Relaxed structures from a DFT study of Cu at the coincidence interface of Ru(0001) with Ta-terminated WC-type TaN(0001)

They can include metastable forms and reference structures, such as a clean host or a free molecule. Learned potentials proposed many of the starting structures, and made any amorphous part.

A periodic cell (CuN39Ru95Ta52), relaxed in r2SCAN with the first 42 atoms held:
187
Lattice="10.8172 0 0 -5.4086 9.368 0 -5.4086 3.1227 23.8692" pbc="T T T"
Ru -0.046 1.542 0.071
Ru 8.016 1.461 0.108
Ru 2.66 1.69 0.108
Ru -1.348 3.868 0.1
Ru 1.404 4 0.096
Ru -2.651 6.147 0.096
Ru -0.004 6.244 0.089
Ru 5.537 6.213 0.108
Ru 2.725 6.268 0.1
Ru -4.056 8.632 0.071
Ru -1.39 8.596 0.1
Ru 1.235 8.585 0.096
Ru 4.089 8.559 0.071
Ru 5.303 1.584 0.248
Ru 6.787 3.802 0.248
Ru 4.124 3.978 0.248
N 0.848 2.87 20.222
N -6.237 6.509 20.219
N -3.352 7.193 20.222
N 2.492 8.669 20.222
N -5.413 9.367 20.196
N -2.526 10.082 20.219
N -7.475 11.509 20.219
N 3.747 3.616 20.254
N -4.156 4.309 20.254
N -1.231 5.017 20.259
N 1.672 5.795 20.259
N -0.453 7.92 20.259
N 0.396 10.807 20.254
Ta 5.404 3.121 21.706
Ta -2.441 3.787 21.707
Ta 0.52 4.522 21.709
Ta 3.342 5.363 21.707
Ta -4.619 5.99 21.709
Ta -1.757 6.651 21.709
Ta 1.225 7.559 21.709
Ta -6.657 8.221 21.673
Ta -3.798 8.862 21.673
Ta -0.914 9.583 21.707
Ta -8.734 10.367 21.709
Ta -5.783 11.017 21.673
Ta -2.886 11.743 21.709
Ru -0.005 4.677 2.221
Ru -1.36 7.028 2.221
Ru 1.354 7.026 2.221
Ru -1.382 2.305 2.252
Ru 1.317 2.349 2.259
Ru 6.752 2.296 2.324
Ru 4.017 2.368 2.323
Ru -2.696 4.663 2.272
Ru 2.711 4.702 2.272
Ru 5.446 4.701 2.324
Ru -4.039 7.047 2.26
Ru 4.097 7.021 2.252
Ru 2.708 9.336 2.26
Ru -5.413 9.366 2.251
Ru -2.727 9.407 2.252
Ru -0.026 9.366 2.271
Ru -0.004 6.242 4.344
Ru 8.11 1.539 4.393
Ru -0.013 1.559 4.373
Ru 2.682 1.569 4.392
Ru 5.394 1.556 4.412
Ru -1.357 3.893 4.365
Ru 1.343 3.906 4.363
Ru 4.056 3.913 4.413
Ru 6.765 3.893 4.413
Ru -2.701 6.246 4.363
Ru 2.708 6.246 4.365
Ru 5.422 6.256 4.393
Ru -4.056 8.596 4.373
Ru -1.362 8.59 4.364
Ru 1.347 8.577 4.362
Ru 4.059 8.577 4.373
Ru -1.367 2.334 6.535
Ru 1.333 2.338 6.536
Ru -2.713 4.695 6.529
Ru -0.021 4.672 6.508
Ru 2.693 4.671 6.53
Ru -4.053 7.04 6.535
Ru -1.355 7.045 6.507
Ru 1.367 7.014 6.509
Ru 4.064 7.016 6.535
Ru -5.413 9.366 6.532
Ru -2.706 9.38 6.535
Ru 0.01 9.366 6.529
Ru 2.711 9.353 6.536
Ru 4.045 2.335 6.555
Ru 6.766 2.336 6.554
Ru 5.405 4.692 6.554
Ru -0.038 1.535 8.646
Ru -1.401 3.895 8.624
Ru 1.308 3.888 8.624
Ru -0.003 6.242 8.57
Ru 2.73 6.206 8.624
Ru -2.698 6.286 8.622
Ru -4.063 8.627 8.646
Ru -1.336 8.628 8.624
Ru 1.381 8.556 8.622
Ru 4.091 8.568 8.645
Ru 8.113 1.526 8.683
Ru 2.671 1.571 8.682
Ru 5.415 1.558 8.666
Ru 4.049 3.893 8.666
Ru 6.754 3.909 8.665
Ru 5.432 6.262 8.682
Ru -0.124 4.73 10.676
Ru 1.368 6.895 10.675
Ru -1.253 7.103 10.674
Ru -1.444 2.366 10.839
Ru 1.248 2.379 10.808
Ru 4.091 2.35 10.816
Ru 6.729 2.367 10.817
Ru 2.648 4.583 10.778
Ru 5.397 4.643 10.817
Ru -2.763 4.779 10.777
Ru 4.077 6.933 10.842
Ru -3.973 7.091 10.805
Ru 2.719 9.255 10.808
Ru -2.64 9.43 10.842
Ru 0.11 9.365 10.78
Cu -5.411 9.366 10.88
Ta 2.517 2.361 13.068
Ta 5.405 3.122 13.094
Ta -2.434 3.791 13.073
Ta 0.533 4.526 13.076
Ta 3.335 5.365 13.073
Ta -4.628 6.003 13.067
Ta -1.761 6.638 13.076
Ta 1.216 7.568 13.076
Ta -6.657 8.226 13.089
Ta -3.804 8.859 13.088
Ta -0.913 9.577 13.074
Ta 2.099 10.369 13.066
Ta -5.778 11.014 13.088
N 3.746 3.615 14.528
N -4.156 4.312 14.528
N -1.226 5.021 14.525
N 1.666 5.798 14.526
N -0.453 7.914 14.525
N 0.398 10.806 14.528
N -2.059 2.145 14.556
N 0.848 2.867 14.556
N 4.574 6.514 14.556
N -3.355 7.195 14.555
N 2.495 8.671 14.556
N -5.413 9.367 14.588
N -2.527 10.073 14.556
Ta 0.421 4.567 15.95
Ta -1.669 6.715 15.949
Ta 1.236 7.451 15.95
Ta 2.495 2.406 15.954
Ta 5.405 3.121 15.953
Ta -2.493 3.834 15.951
Ta 3.328 5.294 15.952
Ta -4.578 5.998 15.954
Ta -6.664 8.171 15.961
Ta -3.751 8.881 15.961
Ta -0.847 9.605 15.952
Ta 2.07 10.328 15.953
Ta -5.823 11.049 15.961
N 0.836 2.89 17.389
N 3.743 3.609 17.391
N -4.16 4.317 17.391
N -1.245 5.039 17.391
N 1.661 5.772 17.391
N -6.243 6.484 17.389
N -3.329 7.194 17.389
N -0.427 7.922 17.391
N 2.482 8.649 17.389
N -5.413 9.367 17.389
N -2.501 10.089 17.389
N 0.405 10.807 17.391
N -7.494 11.528 17.389
Ta 5.404 3.121 18.832
Ta -2.493 3.835 18.828
Ta 0.421 4.567 18.832
Ta 3.327 5.293 18.828
Ta -4.577 5.997 18.825
Ta -1.669 6.715 18.832
Ta 1.236 7.45 18.832
Ta -6.664 8.169 18.814
Ta -3.75 8.882 18.814
Ta -0.846 9.604 18.828
Ta -8.748 10.327 18.825
Ta -5.824 11.049 18.814
Ta -2.913 11.775 18.825

A periodic cell (CuN39Ru95Ta52), relaxed in r2SCAN with the first 42 atoms held:
187
Lattice="10.8172 0 0 -5.4086 9.368 0 -5.4086 3.1227 23.8692" pbc="T T T"
Ru -0.046 1.542 0.071
Ru 8.016 1.461 0.108
Ru 2.66 1.69 0.108
Ru -1.348 3.868 0.1
Ru 1.404 4 0.096
Ru -2.651 6.147 0.096
Ru -0.004 6.244 0.089
Ru 5.537 6.213 0.108
Ru 2.725 6.268 0.1
Ru -4.056 8.632 0.071
Ru -1.39 8.596 0.1
Ru 1.235 8.585 0.096
Ru 4.089 8.559 0.071
Ru 5.303 1.584 0.248
Ru 6.787 3.802 0.248
Ru 4.124 3.978 0.248
N 0.848 2.87 20.222
N -6.237 6.509 20.219
N -3.352 7.193 20.222
N 2.492 8.669 20.222
N -5.413 9.367 20.196
N -2.526 10.082 20.219
N -7.475 11.509 20.219
N 3.747 3.616 20.254
N -4.156 4.309 20.254
N -1.231 5.017 20.259
N 1.672 5.795 20.259
N -0.453 7.92 20.259
N 0.396 10.807 20.254
Ta 5.404 3.121 21.706
Ta -2.441 3.787 21.707
Ta 0.52 4.522 21.709
Ta 3.342 5.363 21.707
Ta -4.619 5.99 21.709
Ta -1.757 6.651 21.709
Ta 1.225 7.559 21.709
Ta -6.657 8.221 21.673
Ta -3.798 8.862 21.673
Ta -0.914 9.583 21.707
Ta -8.734 10.367 21.709
Ta -5.783 11.017 21.673
Ta -2.886 11.743 21.709
Ru -0.007 4.676 2.222
Ru -1.362 7.027 2.221
Ru 1.352 7.025 2.222
Ru -5.416 9.366 2.239
Ru -1.384 2.303 2.25
Ru 1.315 2.348 2.264
Ru 6.749 2.296 2.321
Ru 4.016 2.367 2.323
Ru -2.697 4.662 2.271
Ru 2.709 4.703 2.273
Ru 5.443 4.7 2.323
Ru -4.041 7.046 2.262
Ru 4.094 7.021 2.251
Ru 2.706 9.336 2.273
Ru -2.729 9.406 2.253
Ru -0.029 9.364 2.269
Ru -0.008 6.24 4.343
Ru 8.106 1.539 4.384
Ru -0.019 1.557 4.379
Ru 2.678 1.567 4.388
Ru 5.39 1.555 4.416
Ru -1.36 3.89 4.365
Ru 1.338 3.905 4.367
Ru 4.05 3.911 4.413
Ru 6.759 3.892 4.41
Ru -2.706 6.246 4.363
Ru 2.706 6.245 4.375
Ru 5.417 6.255 4.383
Ru -4.061 8.595 4.372
Ru -1.369 8.589 4.366
Ru 1.341 8.575 4.362
Ru 4.057 8.576 4.375
Ru -1.375 2.326 6.539
Ru 1.322 2.334 6.546
Ru 6.756 2.338 6.546
Ru -2.721 4.691 6.527
Ru -0.03 4.669 6.506
Ru 2.686 4.676 6.538
Ru 5.397 4.688 6.548
Ru -4.061 7.04 6.543
Ru -1.359 7.039 6.505
Ru 1.356 7.01 6.504
Ru 4.06 7.015 6.537
Ru 2.701 9.35 6.54
Ru -5.419 9.364 6.534
Ru -2.719 9.38 6.54
Ru 0.003 9.362 6.524
Ru 4.042 2.332 6.552
Ru -1.41 3.89 8.618
Ru 1.298 3.882 8.628
Ru -0.014 6.238 8.57
Ru 2.722 6.218 8.647
Ru -2.707 6.286 8.624
Ru 1.382 8.546 8.61
Ru -1.348 8.624 8.618
Ru -0.049 1.541 8.669
Ru 8.086 1.513 8.653
Ru 2.666 1.576 8.671
Ru 5.416 1.557 8.674
Ru 4.039 3.886 8.663
Ru 6.739 3.912 8.664
Ru 5.428 6.253 8.672
Ru -4.066 8.616 8.663
Ru 4.052 8.564 8.657
Ru -0.139 4.712 10.668
Ru 1.334 6.847 10.718
Ru -1.262 7.105 10.666
Ru -1.456 2.337 10.814
Ru 4.09 2.34 10.815
Ru 1.232 2.378 10.828
Ru 6.723 2.372 10.841
Ru 2.657 4.588 10.77
Ru 5.374 4.637 10.822
Ru -2.77 4.758 10.762
Ru 4.104 6.915 10.829
Ru -3.97 7.085 10.819
Cu 2.724 9.205 10.829
Ru -2.658 9.428 10.815
Ru 0.094 9.357 10.764
Ru -5.422 9.366 10.866
Ta 2.527 2.373 13.073
Ta 5.419 3.122 13.095
Ta -2.423 3.796 13.072
Ta 0.536 4.539 13.075
Ta 3.336 5.364 13.077
Ta -4.619 5.999 13.074
Ta -1.741 6.646 13.074
Ta 1.238 7.577 13.083
Ta -6.652 8.216 13.082
Ta -3.792 8.862 13.088
Ta -0.894 9.581 13.064
Ta 2.099 10.387 13.066
Ta -5.776 11.024 13.087
N 3.755 3.618 14.531
N -4.149 4.314 14.531
N -1.217 5.025 14.528
N 1.675 5.8 14.532
N -0.444 7.918 14.521
N 0.417 10.812 14.526
N -2.059 2.15 14.557
N 0.857 2.874 14.555
N 4.581 6.514 14.56
N -3.349 7.193 14.552
N 2.5 8.672 14.565
N -5.407 9.37 14.57
N -2.519 10.079 14.557
Ta -1.664 6.718 15.948
Ta -0.842 9.607 15.949
Ta 2.502 2.408 15.953
Ta 5.41 3.124 15.954
Ta -2.488 3.838 15.952
Ta 0.427 4.569 15.95
Ta 3.334 5.296 15.954
Ta -4.572 6 15.955
Ta 1.243 7.454 15.953
Ta -6.659 8.173 15.959
Ta -3.746 8.884 15.958
Ta 2.077 10.33 15.951
Ta -5.818 11.052 15.959
N 0.839 2.891 17.39
N 3.747 3.61 17.392
N -4.156 4.318 17.392
N -1.241 5.041 17.391
N 1.664 5.774 17.392
N -6.239 6.486 17.39
N -3.325 7.196 17.389
N -0.424 7.924 17.39
N 2.486 8.652 17.39
N -5.409 9.369 17.386
N -2.496 10.091 17.388
N 0.409 10.808 17.39
N -7.491 11.53 17.388
Ta 5.407 3.122 18.832
Ta -2.491 3.836 18.828
Ta 0.423 4.568 18.832
Ta 3.329 5.294 18.828
Ta -4.575 5.998 18.826
Ta -1.666 6.716 18.832
Ta 1.238 7.451 18.833
Ta -6.662 8.17 18.814
Ta -3.748 8.883 18.814
Ta -0.844 9.605 18.827
Ta -8.746 10.328 18.825
Ta -5.822 11.05 18.813
Ta -2.911 11.776 18.825

A periodic cell (CuN39Ru95Ta52), relaxed in r2SCAN with the first 42 atoms held:
187
Lattice="10.8172 0 0 -5.4086 9.368 0 -5.4086 3.1227 23.8692" pbc="T T T"
Ru -0.046 1.542 0.071
Ru 8.016 1.461 0.108
Ru 2.66 1.69 0.108
Ru -1.348 3.868 0.1
Ru 1.404 4 0.096
Ru -2.651 6.147 0.096
Ru -0.004 6.244 0.089
Ru 5.537 6.213 0.108
Ru 2.725 6.268 0.1
Ru -4.056 8.632 0.071
Ru -1.39 8.596 0.1
Ru 1.235 8.585 0.096
Ru 4.089 8.559 0.071
Ru 5.303 1.584 0.248
Ru 6.787 3.802 0.248
Ru 4.124 3.978 0.248
N 0.848 2.87 20.222
N -6.237 6.509 20.219
N -3.352 7.193 20.222
N 2.492 8.669 20.222
N -5.413 9.367 20.196
N -2.526 10.082 20.219
N -7.475 11.509 20.219
N 3.747 3.616 20.254
N -4.156 4.309 20.254
N -1.231 5.017 20.259
N 1.672 5.795 20.259
N -0.453 7.92 20.259
N 0.396 10.807 20.254
Ta 5.404 3.121 21.706
Ta -2.441 3.787 21.707
Ta 0.52 4.522 21.709
Ta 3.342 5.363 21.707
Ta -4.619 5.99 21.709
Ta -1.757 6.651 21.709
Ta 1.225 7.559 21.709
Ta -6.657 8.221 21.673
Ta -3.798 8.862 21.673
Ta -0.914 9.583 21.707
Ta -8.734 10.367 21.709
Ta -5.783 11.017 21.673
Ta -2.886 11.743 21.709
Ru -0.006 4.678 2.224
Ru -1.358 7.029 2.224
Ru 1.354 7.024 2.224
Ru -5.412 9.367 2.24
Ru -1.381 2.305 2.251
Ru 1.317 2.35 2.262
Ru 6.751 2.297 2.323
Ru 4.019 2.369 2.323
Ru -2.695 4.664 2.28
Ru 2.711 4.702 2.279
Ru 5.447 4.699 2.324
Ru -4.037 7.047 2.262
Ru 4.097 7.021 2.252
Ru 2.709 9.335 2.263
Ru -2.726 9.406 2.251
Ru -0.026 9.365 2.28
Ru 8.112 1.539 4.384
Ru -0.013 1.557 4.374
Ru 2.684 1.568 4.384
Ru 5.395 1.554 4.413
Ru -1.355 3.887 4.366
Ru 1.342 3.903 4.367
Ru 4.055 3.914 4.414
Ru 6.768 3.893 4.414
Ru -2.701 6.248 4.367
Ru -0.002 6.243 4.357
Ru 2.714 6.25 4.366
Ru 5.423 6.255 4.385
Ru -4.056 8.597 4.374
Ru -1.366 8.591 4.365
Ru 1.351 8.577 4.366
Ru 4.061 8.577 4.374
Ru -1.367 2.329 6.535
Ru 1.336 2.337 6.544
Ru 4.047 2.337 6.546
Ru 6.765 2.335 6.546
Ru -2.705 4.692 6.535
Ru -0.013 4.68 6.479
Ru 2.694 4.678 6.535
Ru 5.408 4.69 6.546
Ru -4.053 7.038 6.543
Ru -1.349 7.035 6.481
Ru 1.358 7.015 6.479
Ru 4.07 7.019 6.536
Ru -5.411 9.366 6.536
Ru -2.709 9.382 6.536
Ru 0.006 9.362 6.535
Ru 2.711 9.355 6.544
Cu 0 6.243 8.517
Ru -1.397 3.876 8.643
Ru 1.317 3.893 8.631
Ru 2.747 6.218 8.643
Ru -2.696 6.276 8.63
Ru -1.353 8.636 8.644
Ru 1.374 8.559 8.631
Ru -0.029 1.546 8.663
Ru 8.108 1.528 8.668
Ru 2.677 1.576 8.668
Ru 5.417 1.559 8.664
Ru 4.05 3.892 8.664
Ru 6.753 3.91 8.663
Ru 5.436 6.256 8.667
Ru -4.055 8.615 8.663
Ru 4.08 8.568 8.662
Ru -0.116 4.775 10.648
Ru 1.329 6.877 10.649
Ru -1.214 7.073 10.647
Ru -1.436 2.335 10.822
Ru 4.098 2.348 10.822
Ru 1.256 2.384 10.818
Ru 6.73 2.374 10.822
Ru 2.672 4.596 10.768
Ru 5.392 4.639 10.822
Ru -2.763 4.751 10.768
Ru 4.103 6.955 10.824
Ru -3.971 7.084 10.817
Ru 2.713 9.261 10.819
Ru -2.668 9.439 10.823
Ru 0.088 9.38 10.77
Ru -5.41 9.365 10.852
Ta 2.519 2.369 13.074
Ta 5.404 3.122 13.095
Ta -2.441 3.798 13.076
Ta 0.518 4.505 13.056
Ta 3.331 5.357 13.075
Ta -4.623 5.997 13.073
Ta -1.773 6.662 13.056
Ta 1.24 7.566 13.056
Ta -6.657 8.22 13.092
Ta -3.8 8.863 13.092
Ta -0.904 9.578 13.076
Ta 2.09 10.366 13.074
Ta -5.783 11.016 13.092
N 3.746 3.614 14.532
N -4.157 4.312 14.531
N -1.228 5.025 14.515
N 1.664 5.794 14.515
N -0.449 7.914 14.515
N 0.398 10.807 14.532
N -2.063 2.145 14.56
N 0.849 2.868 14.555
N 4.575 6.511 14.56
N -3.356 7.194 14.555
N 2.493 8.671 14.556
N -5.413 9.367 14.579
N -2.525 10.077 14.559
Ta 0.419 4.568 15.943
Ta -1.668 6.715 15.943
Ta 1.235 7.449 15.943
Ta 2.495 2.406 15.955
Ta 5.404 3.121 15.955
Ta -2.494 3.835 15.951
Ta 3.327 5.293 15.951
Ta -4.578 5.999 15.955
Ta -6.665 8.169 15.961
Ta -3.751 8.882 15.961
Ta -0.847 9.604 15.951
Ta 2.07 10.327 15.955
Ta -5.824 11.049 15.961
N 0.835 2.891 17.389
N 3.743 3.609 17.392
N -4.16 4.317 17.392
N -1.245 5.04 17.388
N 1.659 5.771 17.388
N -6.244 6.483 17.39
N -3.328 7.194 17.389
N -0.427 7.921 17.388
N 2.48 8.648 17.389
N -5.413 9.367 17.388
N -2.5 10.089 17.39
N 0.404 10.807 17.392
N -7.495 11.528 17.39
Ta 5.404 3.121 18.832
Ta -2.493 3.835 18.827
Ta 0.42 4.567 18.83
Ta 3.326 5.293 18.827
Ta -4.577 5.997 18.825
Ta -1.668 6.714 18.83
Ta 1.235 7.45 18.83
Ta -6.665 8.169 18.814
Ta -3.75 8.881 18.814
Ta -0.846 9.604 18.828
Ta -8.748 10.327 18.825
Ta -5.824 11.05 18.814
Ta -2.913 11.775 18.825

A slab (CuN39Ru96Ta52), relaxed in r2SCAN with the first 42 atoms held:
188
Lattice="10.8172 0 0 -5.4086 9.368 0 0 0 34.49" pbc="T T F"
N 2.883 0.714 13.628
N 8.751 2.142 13.628
N 0.848 2.871 13.631
N 4.58 6.51 13.628
N -3.352 7.194 13.631
N 2.492 8.67 13.631
N 5.404 9.367 13.605
N 5.805 1.44 13.663
N 3.747 3.616 13.663
N 6.661 4.31 13.663
N -1.231 5.018 13.668
N 1.672 5.795 13.668
N -0.453 7.921 13.668
Ta 4.495 0.215 15.116
Ta 7.492 1 15.118
Ta -0.374 1.65 15.082
Ta 2.523 2.375 15.118
Ta 5.404 3.122 15.115
Ta 8.376 3.787 15.116
Ta 0.52 4.523 15.118
Ta 3.342 5.363 15.116
Ta 6.198 5.991 15.118
Ta -1.757 6.651 15.118
Ta 1.225 7.56 15.118
Ta 4.16 8.221 15.082
Ta -3.798 8.863 15.082
Ru 4.09 2.314 17.349
Ru 6.762 2.387 17.349
Ru 5.362 4.665 17.349
Ru 2.726 0.024 17.378
Ru 1.235 2.34 17.374
Ru 9.427 2.351 17.378
Ru 2.607 4.584 17.386
Ru -2.748 4.813 17.386
Ru 4.06 6.991 17.378
Ru -4.005 7.124 17.374
Ru 0.128 9.337 17.386
Ru 2.757 9.27 17.374
Ru 5.404 9.367 17.368
Ru -0.106 4.707 17.526
Ru 1.378 6.925 17.526
Ru -1.285 7.102 17.526
Cu 5.405 9.362 4.613
Ta 4.576 0.239 6.508
Ta 7.487 0.959 6.496
Ta -0.432 1.722 6.497
Ta 2.49 2.4 6.496
Ta 5.405 3.121 6.505
Ta 8.316 3.845 6.508
Ta 0.409 4.564 6.507
Ta 3.323 5.281 6.508
Ta 6.237 6.007 6.496
Ta -1.666 6.726 6.507
Ta 1.244 7.442 6.507
Ta 4.126 8.135 6.498
Ta -3.706 8.875 6.498
N 10.813 -0.001 7.946
N 2.92 0.724 7.968
N 5.824 1.442 7.968
N 8.724 2.169 7.968
N 0.832 2.892 7.969
N 3.74 3.598 7.968
N 6.649 4.325 7.968
N -1.252 5.043 7.974
N 1.66 5.764 7.974
N 4.57 6.473 7.968
N -3.325 7.196 7.969
N -0.42 7.926 7.975
N 2.481 8.644 7.969
Ta 4.572 0.24 9.367
Ta 7.483 0.961 9.361
Ta -0.419 1.68 9.353
Ta 2.494 2.402 9.361
Ta 5.405 3.122 9.367
Ta 8.317 3.842 9.367
Ta 0.414 4.564 9.369
Ta 3.325 5.284 9.367
Ta 6.237 6.003 9.361
Ta -1.668 6.723 9.369
Ta 1.242 7.446 9.369
Ta 4.157 8.168 9.354
Ta -3.75 8.886 9.353
N 10.813 -0.001 10.782
N 2.908 0.721 10.797
N 5.818 1.44 10.806
N 8.732 2.16 10.797
N 0.832 2.885 10.798
N 3.742 3.605 10.806
N 6.654 4.32 10.806
N -1.249 5.041 10.809
N 1.66 5.768 10.809
N 4.574 6.484 10.797
N -3.331 7.2 10.798
N -0.423 7.924 10.809
N 2.487 8.648 10.798
Ta 4.564 0.237 12.241
Ta 7.479 0.96 12.236
Ta -0.416 1.681 12.22
Ta 2.495 2.406 12.236
Ta 5.404 3.122 12.245
Ta 8.323 3.836 12.241
Ta 0.42 4.567 12.246
Ta 3.327 5.293 12.241
Ta 6.24 6 12.236
Ta -1.669 6.717 12.246
Ta 1.237 7.451 12.246
Ta 4.154 8.169 12.22
Ta -3.75 8.883 12.22
Ru 1.349 0.782 19.501
Ru 4.094 0.776 19.524
Ru 6.78 0.801 19.535
Ru 9.456 0.783 19.501
Ru -0.03 3.121 19.549
Ru 2.704 3.091 19.535
Ru 5.403 3.123 19.513
Ru 8.09 3.162 19.525
Ru 4.025 5.43 19.525
Ru 6.725 5.476 19.535
Ru -2.7 7.829 19.548
Ru 2.712 7.787 19.548
Ru 5.402 7.803 19.501
Ru 1.34 5.42 19.598
Ru -1.394 5.492 19.597
Ru 0.035 7.823 19.597
Ru 2.702 0.01 21.641
Ru 8.117 0.001 21.64
Ru 10.812 -0.001 21.621
Ru 1.343 2.332 21.64
Ru 4.056 2.337 21.641
Ru 6.756 2.347 21.641
Ru 9.448 2.339 21.641
Ru 5.397 4.681 21.641
Ru 4.059 7.017 21.64
Ru 6.75 7.034 21.64
Ru 5.416 0.015 21.652
Ru -0.018 4.677 21.678
Ru 2.706 4.664 21.653
Ru 8.087 4.686 21.653
Ru -1.357 7.04 21.678
Ru 1.359 7.018 21.677
Ru 1.343 0.779 23.798
Ru 4.051 0.78 23.805
Ru 6.758 0.783 23.807
Ru 9.461 0.781 23.799
Ru -0.009 3.118 23.802
Ru 2.697 3.119 23.807
Ru 5.401 3.124 23.796
Ru 8.106 3.126 23.805
Ru -1.364 5.465 23.806
Ru 1.347 5.461 23.807
Ru 4.047 5.464 23.805
Ru 6.75 5.468 23.806
Ru -2.715 7.811 23.802
Ru -0.004 7.811 23.807
Ru 2.702 7.809 23.802
Ru 5.4 7.81 23.798
Ru 2.696 0.002 25.942
Ru 5.401 0.002 25.942
Ru 8.107 -0.001 25.941
Ru 10.81 0 25.942
Ru 1.343 2.341 25.941
Ru 4.05 2.344 25.942
Ru 6.751 2.343 25.942
Ru 9.456 2.341 25.942
Ru -0.008 4.683 25.945
Ru 2.698 4.684 25.942
Ru 5.402 4.683 25.941
Ru 8.103 4.683 25.942
Ru -1.361 7.028 25.945
Ru 1.346 7.026 25.945
Ru 4.051 7.027 25.942
Ru 6.753 7.029 25.941
Ru 1.346 0.782 27.987
Ru 4.052 0.785 27.988
Ru 6.753 0.781 27.989
Ru 9.457 0.781 27.987
Ru -0.009 3.124 27.986
Ru 2.697 3.125 27.989
Ru 5.401 3.124 27.99
Ru 8.102 3.123 27.988
Ru -1.361 5.466 27.986
Ru 1.345 5.463 27.986
Ru 4.052 5.463 27.988
Ru 6.755 5.465 27.989
Ru -2.71 7.809 27.986
Ru -0.005 7.809 27.985
Ru 2.698 7.806 27.986
Ru 5.403 7.806 27.987
